Relaxed surfaces of Ba3Nb5O15 (P4/mbm)

Miller indices refer to the conventional cell with roughly a = 12.8 Å, c = 4.0 Å. A slab's termination, or an adsorbate's site, needn't be the most stable one. Unless it was free, the lattice is the bulk crystal's, which may come from another functional.

A (221) slab (24 Ba, 40 Nb and 120 O atoms), relaxed in r2SCAN with the first 68 atoms held:
184
Lattice="14.9467 0 0 4.2534 14.3287 0 0 0 27.7008" pbc="T T F"
O 6.335 7.925 11.803
O 4.053 10.983 11.803
Nb 14.151 2.645 11.902
Nb 11.909 5.649 11.902
O 3.83 6.611 11.982
O 17.028 8.955 11.982
O 7.579 1.746 12.066
O 13.431 13.933 12.066
O 0.764 1.366 12.334
Nb 6.678 3.467 12.34
O 11.127 7.508 12.334
Nb 14.824 12.579 12.34
Ba 2.898 3.975 12.581
Ba 8.567 6.393 12.581
O 16.04 6.393 12.581
Ba 14.235 8.812 12.581
O 10.693 13.557 12.581
Ba 18.167 13.557 12.581
Nb 2.309 0.207 12.821
O 6.007 5.278 12.827
Nb 10.456 9.319 12.821
O 16.37 11.421 12.827
O 9.555 11.04 13.095
O 7.956 13.182 13.095
O 15.052 3.831 13.179
O 13.303 6.175 13.179
Nb 5.224 7.137 13.259
Nb 17.929 10.141 13.259
O 13.08 1.804 13.358
O 10.798 4.861 13.358
Ba 6.762 10.623 13.547
O 8.237 3.821 13.644
O 15.607 13.974 13.644
O 4.505 8.939 13.707
O 5.606 2.726 13.85
O 13.809 11.763 13.85
O 3.028 1.582 14.068
Nb 14.977 5.6 14.068
O 11.979 9.617 14.068
Nb 9.63 12.764 14.068
O 9.4 8.473 14.286
O 5.451 13.765 14.286
O 10.501 2.26 14.43
O 6.769 7.378 14.493
O 3.653 11.554 14.493
Ba 8.245 0.576 14.589
O 4.209 6.338 14.778
O 16.873 9.395 14.778
Nb 12.024 1.058 14.877
Nb 9.783 4.062 14.877
O 5.452 0.159 15.042
O 1.704 5.024 14.958
O 14.901 7.368 14.958
O 11.304 12.346 15.042
Nb 4.551 1.88 15.316
O 9 5.921 15.309
Nb 12.697 10.992 15.316
O 17.837 14.107 15.309
Ba 0.771 2.388 15.556
Ba 6.44 4.806 15.556
O 13.913 4.806 15.556
Ba 12.108 7.224 15.556
O 8.567 11.97 15.556
Ba 16.04 11.97 15.556
O 3.88 3.691 15.802
Nb 8.329 7.732 15.796
O 14.243 9.834 15.802
Nb 4.436 12.948 15.796
O 12.835 7.092 7.702
O 15.788 3.043 7.793
O 10.062 5.645 7.97
O 11.798 1.139 8.145
Ba 10.314 8.155 8.069
O 7.272 4.843 8.309
O 16.035 12.717 8.446
Nb 9.947 1.442 8.526
Ba 12.271 4.387 8.494
O 11.278 10.521 8.575
O 3.755 0.529 8.672
O 14.927 5.589 8.711
Nb 4.688 9.005 8.702
O 6.241 7.992 8.775
O 4.179 10.793 8.844
O 8.375 9.713 8.924
O 9.801 3.2 8.976
O 6.293 12.512 8.962
Nb 1.309 4.202 9.069
Nb 13.981 7.347 9.082
Ba 1.133 0.729 9.207
Nb 8.769 5.145 9.222
O 3.219 3.244 9.261
O 13.697 9.309 9.296
Nb 16.776 14.035 9.385
O 8.688 0.547 9.536
Ba 8.876 12.259 9.629
O 3.483 8.128 9.692
O 18.475 13.275 9.715
Ba 5.253 5.573 9.756
Ba 16.506 10.513 9.756
Nb 4.291 1.744 9.885
O 8.413 6.966 9.858
Nb 12.457 10.764 9.912
O 2.456 5.648 9.98
O 15.746 7.873 9.952
O 5.933 0.659 10.16
Nb 7.481 8.814 10.234
O 11.738 12.539 10.237
Nb 5.344 11.698 10.267
O 13.533 1.473 10.538
O 13.007 6.697 10.485
O 15.578 3.406 10.573
O 10.564 5.217 10.66
O 6.878 10.708 10.941
O 7.883 4.314 10.991
O 14.231 11.364 10.98
O 15.985 13.562 11.032
O 5.274 3.238 11.059
Nb 2.145 7.148 11.123
Nb 11.7 14.283 11.102
O 3.225 1.223 11.315
O 12.831 3.992 11.413
O 11.738 9.909 11.365
O 5.741 13.213 11.521
O 8.935 8.982 11.585
Ba 10.203 2.471 11.708
O 7.394 9.426 15.959
O 12.974 2.276 16.107
Nb 3.073 5.512 16.15
O 11.272 4.691 16.195
Nb 15.767 8.588 16.151
O 5.826 11.743 16.201
Ba 4.664 8.94 16.33
O 11.107 0.195 16.386
O 8.719 3.438 16.37
O 13.548 12.384 16.438
O 6.063 2.35 16.501
O 2.138 7.181 16.6
O 11.74 10.244 16.929
O 3.438 1.205 16.958
O 0.757 0.065 17.126
Nb 12.878 3.955 17.103
O 9.724 7.866 17.145
Nb 7.474 10.938 17.238
O 8.29 0.615 17.36
O 7.208 6.902 17.404
O 17.165 9.714 17.398
O 4.429 6.323 17.531
O 18.212 12.364 17.539
Ba 10.399 13.007 17.62
O 2.219 4.58 17.805
O 14.656 3.099 17.888
O 14.918 8.442 18.004
O 9.172 10.419 18.009
Nb 13.917 13.662 17.991
Nb 6.713 14.302 17.972
Nb 7.346 2.185 18.066
O 12.153 7.719 18.205
Nb 10.761 9.274 18.165
O 6.245 10.123 18.238
O 7.71 12.732 18.18
Ba 13.027 0.804 18.329
Ba 9.765 4.892 18.349
O 11.84 3.286 18.446
O 13.627 5.377 18.363
O 15.409 11.857 18.485
O 6.217 4.298 18.576
Nb 5.941 6.127 18.608
Nb 17.122 11.173 18.553
Nb 15.622 4.472 18.892
O 6.089 1.309 19.037
Nb 13.878 7.286 19.037
O 12.7 12.772 19.047
O 10.772 0.097 19.179
Ba 3.927 2.872 19.215
O 8.475 2.974 19.217
O 2.406 0.787 19.531
Ba 2.732 7.737 19.464
O 15.601 6.293 19.612
O 11.232 9.819 19.802
O 5.264 6.844 20.109
O 17.488 10.362 20.12
O 1.378 3.594 20.242
Ba 13.58 10.729 20.207
O 13.681 8.127 20.588

A (110) slab with Ba3NbO7 beyond the crystal's formula (12 Ba, 16 Nb and 52 O atoms), relaxed in r2SCAN:
80
Lattice="3.9867 0 0 0 17.879 0 0 0 33.679" pbc="T T F"
O 1.993 0.919 8.093
Ba 0 17.106 8.379
O 1.993 15.147 8.912
O 1.993 3.602 9.605
Nb 1.993 1.783 9.729
O 0 1.525 9.957
O 1.993 10.116 10.335
O 1.993 17.366 10.476
Nb 1.993 15.409 10.684
O 0 15.519 10.972
Ba 0 4.678 11.097
Nb 1.993 11.629 11.328
O 0 11.813 11.341
O 1.993 13.655 11.624
O 1.993 6.799 11.665
O 1.993 1.916 11.845
Ba 0 8.87 11.887
Ba 0 0.072 12.278
O 1.993 4.455 13.024
O 1.993 10.859 12.995
O 1.993 16.042 13.076
O 0 6.429 13.509
Nb 1.993 2.659 13.618
Nb 1.993 6.49 13.555
Ba 0 13.842 13.584
O 0 2.526 13.658
O 1.993 8.356 14.01
O 1.993 0.648 14.332
O 0 10.024 14.836
Nb 1.993 16.667 14.852
Nb 1.993 10.17 15.004
O 0 16.706 14.958
O 1.993 12.043 15.379
O 1.993 14.755 15.416
O 1.993 5.934 15.497
O 1.993 2.992 15.554
Ba 0 1.463 16.727
O 0 4.47 16.84
Nb 1.993 4.47 16.84
O 1.993 9.462 16.755
O 0 13.409 16.84
Nb 1.993 13.409 16.84
O 1.993 17.356 16.924
Ba 0 7.476 16.952
O 1.993 5.947 18.125
O 1.993 3.006 18.182
O 1.993 12.064 18.263
O 1.993 14.775 18.3
O 0 10.113 18.721
Nb 1.993 16.648 18.675
Nb 1.993 10.152 18.827
O 0 16.795 18.843
O 1.993 8.292 19.347
O 1.993 0.583 19.669
O 0 6.414 20.021
Nb 1.993 2.45 20.124
Nb 1.993 6.281 20.061
Ba 0 12.977 20.095
O 0 2.51 20.17
O 1.993 10.776 20.603
O 1.993 4.485 20.655
O 1.993 15.959 20.684
Ba 0 8.868 21.401
Ba 0 0.069 21.792
O 1.993 7.024 21.834
O 1.993 2.14 22.014
O 1.993 13.163 22.055
O 0 15.005 22.338
Nb 1.993 15.189 22.351
Ba 0 4.261 22.582
O 0 11.299 22.707
Nb 1.993 11.41 22.995
O 1.993 9.453 23.203
O 1.993 16.703 23.344
O 0 7.415 23.722
Nb 1.993 7.157 23.95
O 1.993 5.338 24.074
O 1.993 11.671 24.767
Ba 0 9.712 25.3
O 1.993 8.021 25.586

A (110) slab with Ba5Nb3O13 beyond the crystal's formula (14 Ba, 18 Nb and 58 O atoms), relaxed in r2SCAN:
90
Lattice="3.9867 0 0 0 17.879 0 0 0 33.679" pbc="T T F"
O 1.993 9.433 8.011
O 1.993 16.95 8.103
Ba 0 0.715 8.386
Ba 0 7.526 8.404
O 1.993 2.71 8.909
O 1.993 6.149 9.174
O 1.993 14.212 9.542
Nb 1.993 10.143 9.696
O 0 10.534 9.691
Nb 1.993 16.013 9.718
O 0 16.328 9.928
O 1.993 0.557 10.489
O 1.993 8.502 10.508
Nb 1.993 2.46 10.681
O 0 2.448 10.952
O 0 6.456 11.009
Nb 1.993 6.141 11.052
Ba 0 13.175 11.16
O 1.993 11.142 11.532
O 1.993 4.361 11.635
O 1.993 15.945 11.786
Ba 0 17.811 12.274
Ba 0 8.873 12.371
O 1.993 6.966 12.858
O 1.993 1.823 13.022
O 1.993 13.398 13.057
O 0 11.43 13.481
Nb 1.993 11.474 13.63
O 0 15.33 13.605
Nb 1.993 15.268 13.615
Ba 0 4.483 13.842
O 1.993 9.513 14.057
O 1.993 17.211 14.315
Nb 1.993 1.272 14.797
O 0 7.677 14.801
O 0 1.151 14.947
Nb 1.993 7.702 14.99
O 1.993 5.783 15.336
O 1.993 3.139 15.387
O 1.993 11.912 15.488
O 1.993 14.867 15.537
Ba 0 16.467 16.559
O 1.993 8.383 16.737
O 0 4.47 16.84
Nb 1.993 4.47 16.84
O 0 13.409 16.84
Nb 1.993 13.409 16.84
O 1.993 0.556 16.942
Ba 0 10.351 17.12
O 1.993 11.951 18.142
O 1.993 14.907 18.191
O 1.993 3.157 18.343
O 1.993 5.8 18.292
Nb 1.993 1.238 18.689
O 0 7.789 18.732
O 0 1.263 18.878
Nb 1.993 7.668 18.882
O 1.993 9.608 19.364
O 1.993 17.306 19.622
Ba 0 4.456 19.837
Nb 1.993 15.344 20.049
O 0 11.489 20.074
Nb 1.993 11.55 20.064
O 0 15.388 20.198
O 1.993 13.42 20.622
O 1.993 7.117 20.657
O 1.993 1.973 20.821
Ba 0 0.067 21.308
Ba 0 9.008 21.405
O 1.993 10.874 21.893
O 1.993 4.579 22.044
O 1.993 15.676 22.147
Ba 0 13.644 22.519
Nb 1.993 2.798 22.627
O 0 2.484 22.67
O 0 6.492 22.727
Nb 1.993 6.479 22.998
O 1.993 0.437 23.171
O 1.993 8.383 23.19
O 0 10.49 23.751
Nb 1.993 10.805 23.961
O 0 16.284 23.988
Nb 1.993 16.675 23.983
O 1.993 12.607 24.137
O 1.993 2.79 24.505
O 1.993 6.229 24.77
Ba 0 1.414 25.275
Ba 0 8.225 25.293
O 1.993 9.869 25.576
O 1.993 17.385 25.668

A (111) slab with N added as an adsorbate (12 Ba, 1 N, 20 Nb and 60 O atoms), relaxed in RPBE with the first 52 atoms held:
93
Lattice="13.4481 0 0 1.2104 13.3935 0 0 0 23.6893" pbc="T T F"
O 3.802 1.246 6.497
O 9.015 10.522 6.49
O 1.381 2.472 6.938
O 9.636 2.597 6.871
O 9.806 7.937 6.956
O 7.139 12.628 6.955
Ba 8.444 0.462 7.643
Nb 7.663 10.867 7.582
Nb 5.442 13.336 7.591
O 11.842 12.639 7.832
O 6.371 4.152 7.858
Ba 11.482 10.064 7.888
Ba 3.821 3.773 7.975
O 10.504 5.23 8.004
O 6.145 9.767 7.988
O 4.224 11.904 7.987
O 12.251 3.37 8.089
Nb 0.227 2.159 8.235
Nb 9.452 6.764 8.234
Nb 10.219 3.25 8.418
O 2.689 6.019 8.468
O 13.56 8.806 8.465
O 13.17 0.374 8.718
O 7.665 6.476 8.789
Nb 4.278 10.049 9.003
O 4.64 0.732 9.236
O 8.476 11.252 9.236
O 4.378 8.149 9.305
O 2.391 10.324 9.305
O 10.347 1.466 9.35
O 8.51 3.476 9.35
Ba 13.074 5.802 9.362
Nb 6.907 4.649 9.525
Nb 12.581 13.157 9.525
O 1.146 2.663 9.804
O 5.156 5.572 9.822
O 10.085 7.599 9.804
O 13.343 11.331 9.822
Nb 3.355 6.632 10.096
Nb 14.236 9.441 10.096
O 6.014 2.921 10.336
O 10.78 12.423 10.336
O 1.633 7.636 10.36
O 11.027 3.932 10.595
Ba 6.955 8.389 10.595
O 4.908 10.629 10.595
Ba 2.862 12.868 10.595
O 6.974 0.228 10.829
O 2.593 4.943 10.853
O 12.485 8.834 10.853
Nb 5.252 1.232 11.093
Nb 9.029 11.816 11.093
O 3.411 2.22 11.314
O 9.657 9.795 11.297
O 12.015 0.342 11.491
O 7.452 5.1 11.565
Nb 1.893 3.37 11.747
Ba 8.594 2.359 11.791
Nb 10.861 8.345 11.834
O 5.381 13.086 11.79
O 13.552 4.267 12.03
O 11.932 6.442 12.029
O 1.423 10.167 12.041
O 7.251 10.869 12.02
O 3.92 6.968 12.109
Nb 11.471 4.565 12.228
O 1.055 1.527 12.656
O 9.667 12.033 12.836
O 5.655 1.81 12.858
Ba 5.081 4.417 12.878
O 9.4 7.485 12.91
Nb 5.6 11.444 12.877
Nb 12.633 1.342 12.981
O 9.796 4.792 13.01
Ba 12.54 11.434 12.984
Nb 8.042 6.013 13.138
Ba 1.254 6.632 13.071
N 6.629 7.475 13.134
O 3.53 11.935 13.128
O 11.562 2.85 13.339
O 2.545 3.783 13.442
O 11.346 9.211 13.398
Nb 2.487 10.298 13.62
Nb 4.76 7.727 13.664
O 4.847 9.789 13.668
Ba 8.731 9.842 13.987
Ba 3.323 1.019 14.052
O 2.669 8.46 14.11
O 12.322 0.213 14.309
O 6.201 12.22 14.372
O 7.403 5.018 14.474
O 1.272 10.889 14.76
O 4.551 6.461 14.895

A (111) slab (12 Ba, 20 Nb and 60 O atoms), relaxed in RPBE with the first 52 atoms held:
92
Lattice="13.4481 0 0 1.2104 13.3935 0 0 0 23.6893" pbc="T T F"
O 3.802 1.246 6.497
O 9.015 10.522 6.49
O 1.381 2.472 6.938
O 9.636 2.597 6.871
O 9.806 7.937 6.956
O 7.139 12.628 6.955
Ba 8.444 0.462 7.643
Nb 7.663 10.867 7.582
Nb 5.442 13.336 7.591
O 11.842 12.639 7.832
O 6.371 4.152 7.858
Ba 11.482 10.064 7.888
Ba 3.821 3.773 7.975
O 10.504 5.23 8.004
O 6.145 9.767 7.988
O 4.224 11.904 7.987
O 12.251 3.37 8.089
Nb 0.227 2.159 8.235
Nb 9.452 6.764 8.234
Nb 10.219 3.25 8.418
O 2.689 6.019 8.468
O 13.56 8.806 8.465
O 13.17 0.374 8.718
O 7.665 6.476 8.789
Nb 4.278 10.049 9.003
O 4.64 0.732 9.236
O 8.476 11.252 9.236
O 4.378 8.149 9.305
O 2.391 10.324 9.305
O 10.347 1.466 9.35
O 8.51 3.476 9.35
Ba 13.074 5.802 9.362
Nb 6.907 4.649 9.525
Nb 12.581 13.157 9.525
O 1.146 2.663 9.804
O 5.156 5.572 9.822
O 10.085 7.599 9.804
O 13.343 11.331 9.822
Nb 3.355 6.632 10.096
Nb 14.236 9.441 10.096
O 6.014 2.921 10.336
O 10.78 12.423 10.336
O 1.633 7.636 10.36
O 11.027 3.932 10.595
Ba 6.955 8.389 10.595
O 4.908 10.629 10.595
Ba 2.862 12.868 10.595
O 6.974 0.228 10.829
O 2.593 4.943 10.853
O 12.485 8.834 10.853
Nb 5.252 1.232 11.093
Nb 9.029 11.816 11.093
O 3.431 2.151 11.24
O 9.798 9.925 11.238
O 12.069 0.246 11.48
Ba 8.765 2.01 11.578
O 7.61 5.09 11.598
Nb 10.831 8.344 11.72
Nb 1.972 3.33 11.763
O 7.305 10.903 11.925
O 5.357 13.005 11.921
O 11.767 6.423 11.964
O 13.572 4.322 12.168
Nb 11.62 4.467 12.215
O 3.943 7.026 12.192
O 1.234 9.974 12.179
O 8.779 7.688 12.631
O 1.093 1.445 12.689
Ba 5.19 4.483 12.82
Ba 0.892 6.96 12.799
Nb 5.636 11.303 12.818
Ba 12.243 11.402 12.783
O 5.613 1.823 12.886
O 9.651 12.1 12.888
Nb 12.661 1.224 12.987
Nb 8.534 5.844 13.066
O 11.466 2.672 13.177
O 2.719 3.628 13.434
O 11.172 8.988 13.43
O 5.647 9.235 13.388
O 3.558 11.515 13.373
O 10.086 4.839 13.459
Nb 4.373 7.855 13.831
Nb 2.089 10.35 13.823
Ba 8.672 10.017 14.043
Ba 3.445 1.028 14.057
O 12.298 0.109 14.308
O 7.382 5.597 14.384
O 2.646 8.565 14.415
O 6.266 11.911 14.384
O 4.805 6.515 14.889
O 14.226 10.879 14.873

A (111) slab with O added as an adsorbate (12 Ba, 20 Nb and 61 O atoms), relaxed in RPBE with the first 52 atoms held:
93
Lattice="13.4481 0 0 1.2104 13.3935 0 0 0 23.6893" pbc="T T F"
O 3.802 1.246 6.497
O 9.015 10.522 6.49
O 1.381 2.472 6.938
O 9.636 2.597 6.871
O 9.806 7.937 6.956
O 7.139 12.628 6.955
Ba 8.444 0.462 7.643
Nb 7.663 10.867 7.582
Nb 5.442 13.336 7.591
O 11.842 12.639 7.832
O 6.371 4.152 7.858
Ba 11.482 10.064 7.888
Ba 3.821 3.773 7.975
O 10.504 5.23 8.004
O 6.145 9.767 7.988
O 4.224 11.904 7.987
O 12.251 3.37 8.089
Nb 0.227 2.159 8.235
Nb 9.452 6.764 8.234
Nb 10.219 3.25 8.418
O 2.689 6.019 8.468
O 13.56 8.806 8.465
O 13.17 0.374 8.718
O 7.665 6.476 8.789
Nb 4.278 10.049 9.003
O 4.64 0.732 9.236
O 8.476 11.252 9.236
O 4.378 8.149 9.305
O 2.391 10.324 9.305
O 10.347 1.466 9.35
O 8.51 3.476 9.35
Ba 13.074 5.802 9.362
Nb 6.907 4.649 9.525
Nb 12.581 13.157 9.525
O 1.146 2.663 9.804
O 5.156 5.572 9.822
O 10.085 7.599 9.804
O 13.343 11.331 9.822
Nb 3.355 6.632 10.096
Nb 14.236 9.441 10.096
O 6.014 2.921 10.336
O 10.78 12.423 10.336
O 1.633 7.636 10.36
O 11.027 3.932 10.595
Ba 6.955 8.389 10.595
O 4.908 10.629 10.595
Ba 2.862 12.868 10.595
O 6.974 0.228 10.829
O 2.593 4.943 10.853
O 12.485 8.834 10.853
Nb 5.252 1.232 11.093
Nb 9.029 11.816 11.093
O 3.352 2.114 11.259
O 9.85 9.922 11.294
O 11.706 0.376 11.508
O 7.545 5.257 11.559
Ba 9.037 1.811 11.654
Nb 10.839 8.323 11.741
Nb 1.966 3.361 11.797
O 7.368 10.841 11.859
O 13.61 4.525 12.032
O 11.638 6.397 12.049
O 5.397 13.005 11.971
O 4.191 7.147 12.063
Nb 11.67 4.406 12.213
O 1.142 9.827 12.159
O 8.92 7.655 12.689
O 1.052 1.704 12.79
Ba 12.215 11.4 12.761
O 1.566 12.459 12.792
O 5.552 1.857 12.862
Ba 5.204 4.617 12.902
Nb 5.77 11.344 12.929
O 9.648 12.148 12.863
Nb 8.566 5.804 13.038
Ba 14.071 7.351 13.002
Nb 12.698 0.964 13.05
O 11.805 2.689 13.128
O 9.972 4.563 13.324
O 2.781 3.713 13.418
O 11.339 8.923 13.432
O 5.899 9.247 13.419
Nb 2.021 10.753 13.626
Nb 4.402 8.052 13.704
O 3.94 11.296 13.678
Ba 3.378 1.118 14.041
O 2.696 8.755 14.109
Ba 8.68 10 14.069
O 7.407 5.582 14.357
O 6.635 11.93 14.375
O 11.963 0.22 14.48
O 4.723 6.705 14.806
O 14.335 10.788 14.971

A (111) slab with O added as an adsorbate (12 Ba, 20 Nb and 61 O atoms), relaxed in RPBE with the first 52 atoms held:
93
Lattice="13.4481 0 0 1.2104 13.3935 0 0 0 23.6893" pbc="T T F"
O 3.802 1.246 6.497
O 9.015 10.522 6.49
O 1.381 2.472 6.938
O 9.636 2.597 6.871
O 9.806 7.937 6.956
O 7.139 12.628 6.955
Ba 8.444 0.462 7.643
Nb 7.663 10.867 7.582
Nb 5.442 13.336 7.591
O 11.842 12.639 7.832
O 6.371 4.152 7.858
Ba 11.482 10.064 7.888
Ba 3.821 3.773 7.975
O 10.504 5.23 8.004
O 6.145 9.767 7.988
O 4.224 11.904 7.987
O 12.251 3.37 8.089
Nb 0.227 2.159 8.235
Nb 9.452 6.764 8.234
Nb 10.219 3.25 8.418
O 2.689 6.019 8.468
O 13.56 8.806 8.465
O 13.17 0.374 8.718
O 7.665 6.476 8.789
Nb 4.278 10.049 9.003
O 4.64 0.732 9.236
O 8.476 11.252 9.236
O 4.378 8.149 9.305
O 2.391 10.324 9.305
O 10.347 1.466 9.35
O 8.51 3.476 9.35
Ba 13.074 5.802 9.362
Nb 6.907 4.649 9.525
Nb 12.581 13.157 9.525
O 1.146 2.663 9.804
O 5.156 5.572 9.822
O 10.085 7.599 9.804
O 13.343 11.331 9.822
Nb 3.355 6.632 10.096
Nb 14.236 9.441 10.096
O 6.014 2.921 10.336
O 10.78 12.423 10.336
O 1.633 7.636 10.36
O 11.027 3.932 10.595
Ba 6.955 8.389 10.595
O 4.908 10.629 10.595
Ba 2.862 12.868 10.595
O 6.974 0.228 10.829
O 2.593 4.943 10.853
O 12.485 8.834 10.853
Nb 5.252 1.232 11.093
Nb 9.029 11.816 11.093
O 3.429 2.216 11.28
O 9.748 9.86 11.254
O 12.043 0.313 11.481
O 7.583 4.885 11.603
Ba 8.665 2.195 11.668
Nb 1.94 3.348 11.746
Nb 10.848 8.348 11.781
O 5.319 13.07 11.859
O 11.861 6.445 11.986
O 7.31 10.922 11.977
O 13.536 4.301 12.1
O 1.365 10.21 12.058
Nb 11.561 4.53 12.211
O 3.755 6.958 12.173
O 1.074 1.5 12.668
Ba 5.145 4.456 12.791
O 6.421 7.143 12.817
O 9.102 7.61 12.765
O 5.632 1.816 12.865
Nb 5.688 11.43 12.926
Ba 12.378 11.436 12.881
O 9.684 12.06 12.859
Nb 12.644 1.297 12.98
Ba 1.235 6.7 12.989
Nb 8.257 5.862 13.094
O 9.924 4.874 13.217
O 11.495 2.77 13.258
O 2.6 3.754 13.435
O 11.276 9.113 13.415
O 3.594 11.757 13.394
Nb 4.767 7.743 13.632
O 5.448 9.621 13.682
Nb 2.288 10.363 13.7
Ba 8.749 9.949 14.029
Ba 3.396 1.051 14.073
O 2.819 8.603 14.124
O 12.316 0.162 14.296
O 6.332 12.243 14.378
O 7.431 5.241 14.534
O 14.419 10.813 14.793
O 4.677 6.614 14.98

A (111) slab with Cl added as an adsorbate (12 Ba, 1 Cl, 20 Nb and 60 O atoms), relaxed in RPBE with the first 52 atoms held:
93
Lattice="13.4481 0 0 1.2104 13.3935 0 0 0 23.6893" pbc="T T F"
O 3.802 1.246 6.497
O 9.015 10.522 6.49
O 1.381 2.472 6.938
O 9.636 2.597 6.871
O 9.806 7.937 6.956
O 7.139 12.628 6.955
Ba 8.444 0.462 7.643
Nb 7.663 10.867 7.582
Nb 5.442 13.336 7.591
O 11.842 12.639 7.832
O 6.371 4.152 7.858
Ba 11.482 10.064 7.888
Ba 3.821 3.773 7.975
O 10.504 5.23 8.004
O 6.145 9.767 7.988
O 4.224 11.904 7.987
O 12.251 3.37 8.089
Nb 0.227 2.159 8.235
Nb 9.452 6.764 8.234
Nb 10.219 3.25 8.418
O 2.689 6.019 8.468
O 13.56 8.806 8.465
O 13.17 0.374 8.718
O 7.665 6.476 8.789
Nb 4.278 10.049 9.003
O 4.64 0.732 9.236
O 8.476 11.252 9.236
O 4.378 8.149 9.305
O 2.391 10.324 9.305
O 10.347 1.466 9.35
O 8.51 3.476 9.35
Ba 13.074 5.802 9.362
Nb 6.907 4.649 9.525
Nb 12.581 13.157 9.525
O 1.146 2.663 9.804
O 5.156 5.572 9.822
O 10.085 7.599 9.804
O 13.343 11.331 9.822
Nb 3.355 6.632 10.096
Nb 14.236 9.441 10.096
O 6.014 2.921 10.336
O 10.78 12.423 10.336
O 1.633 7.636 10.36
O 11.027 3.932 10.595
Ba 6.955 8.389 10.595
O 4.908 10.629 10.595
Ba 2.862 12.868 10.595
O 6.974 0.228 10.829
O 2.593 4.943 10.853
O 12.485 8.834 10.853
Nb 5.252 1.232 11.093
Nb 9.029 11.816 11.093
O 3.382 2.144 11.232
O 9.848 9.919 11.296
O 11.781 0.419 11.52
Ba 8.938 1.898 11.632
O 7.532 5.224 11.569
Nb 1.963 3.372 11.746
Nb 10.816 8.297 11.743
O 7.356 10.867 11.854
O 13.615 4.54 11.986
O 5.364 13.021 11.95
O 11.601 6.369 12.091
O 4.186 7.127 12.062
Nb 11.672 4.39 12.217
O 1.136 9.901 12.166
O 1.003 1.603 12.582
Ba 12.196 11.322 12.589
O 8.914 7.627 12.681
O 5.569 1.851 12.872
Ba 5.177 4.598 12.898
Nb 5.731 11.335 12.912
O 9.648 12.136 12.86
Nb 12.749 0.946 13.041
Nb 8.568 5.769 13.037
Ba 14.05 7.367 12.98
O 1.378 12.52 13.113
O 11.919 2.685 13.179
O 9.936 4.468 13.289
O 2.709 3.625 13.424
O 11.327 8.91 13.424
O 5.88 9.251 13.417
O 3.877 11.326 13.617
Nb 4.406 8.029 13.703
Nb 1.979 10.693 13.736
Ba 3.442 1.08 14.037
O 2.698 8.723 14.112
Ba 8.675 10.02 14.059
O 7.414 5.553 14.36
O 6.568 11.952 14.365
O 4.736 6.674 14.796
Cl 11.528 0.298 15.058
O 14.347 10.623 15.12

A (111) slab with Cl added as an adsorbate (12 Ba, 1 Cl, 20 Nb and 60 O atoms), relaxed in RPBE with the first 54 atoms held:
93
Lattice="13.4481 0 0 1.2104 13.3935 0 0 0 23.6893" pbc="T T F"
O 4.641 6.7 6.493
O 13.885 10.079 6.484
O 6.416 11.892 6.83
O 7.236 5.472 6.933
O 2.707 8.848 7.074
Ba 3.471 1.166 7.196
Ba 8.685 10.055 7.2
Nb 1.811 10.71 7.474
O 14.38 12.59 7.514
Nb 4.315 8.037 7.597
O 2.342 3.503 7.771
O 11.234 8.665 7.801
O 3.718 11.479 7.779
O 9.867 4.545 7.947
O 5.791 9.261 7.938
O 11.74 2.572 7.99
Ba 13.811 7.668 7.999
Nb 12.773 0.945 8.233
Nb 8.393 5.718 8.232
O 5.66 1.852 8.317
Nb 5.629 11.341 8.332
O 9.698 12.173 8.315
Ba 4.837 4.504 8.608
O 8.796 7.565 8.624
O 1.094 1.323 8.765
Ba 12.129 11.172 8.761
Nb 11.636 4.38 8.98
O 3.966 7.132 9.236
O 1.341 10.005 9.236
O 7.426 10.933 9.305
O 5.439 13.108 9.305
Ba 8.981 2.062 9.362
O 13.544 4.388 9.35
O 11.708 6.398 9.35
Nb 1.7 3.215 9.525
Nb 10.684 8.1 9.525
O 11.97 0.265 9.804
O 3.45 2.292 9.822
O 7.46 5.2 9.804
O 9.922 9.927 9.822
Nb 5.252 1.232 10.096
Nb 9.029 11.816 10.096
O 2.593 4.943 10.336
O 12.485 8.834 10.336
O 6.974 0.228 10.36
O 11.027 3.932 10.595
Ba 6.955 8.389 10.595
O 4.908 10.629 10.595
Ba 2.862 12.868 10.595
O 1.633 7.636 10.829
O 6.014 2.921 10.853
O 10.78 12.423 10.853
Nb 3.355 6.632 11.093
Nb 14.236 9.441 11.093
O 5.143 5.586 11.228
O 1.091 2.499 11.402
O 13.263 11.326 11.384
O 10.066 7.535 11.508
O 10.448 1.513 11.834
O 8.467 3.485 11.817
Nb 6.652 4.479 11.858
O 4.371 8.229 11.879
O 2.438 10.294 11.851
Nb 12.403 13.029 11.902
O 4.423 0.815 11.978
O 8.54 10.945 11.997
Nb 4.322 10.109 12.223
O 7.646 6.259 12.412
O 12.973 0.349 12.643
Ba 13.567 6.297 12.674
Nb 10.061 3.185 12.842
O 2.693 6.01 12.756
O 13.603 8.836 12.772
Nb 13.459 2.176 12.926
Nb 9.275 6.86 13.047
O 12.115 3.468 13.147
Ba 11.336 9.965 13.117
O 4.08 12.005 13.13
Ba 3.494 3.412 13.181
O 10.017 5.17 13.33
O 5.968 10.012 13.367
O 6.03 4.022 13.466
O 11.668 12.549 13.516
O 8.469 8.602 13.627
Nb 5.49 13.214 13.57
Nb 7.882 10.476 13.667
O 7.177 12.473 14.061
O 1.18 2.505 14.228
O 9.488 2.438 14.361
Ba 8.352 0.143 14.748
O 3.865 1.086 14.741
Cl 11.132 7.44 14.863
O 9.201 10.966 14.861
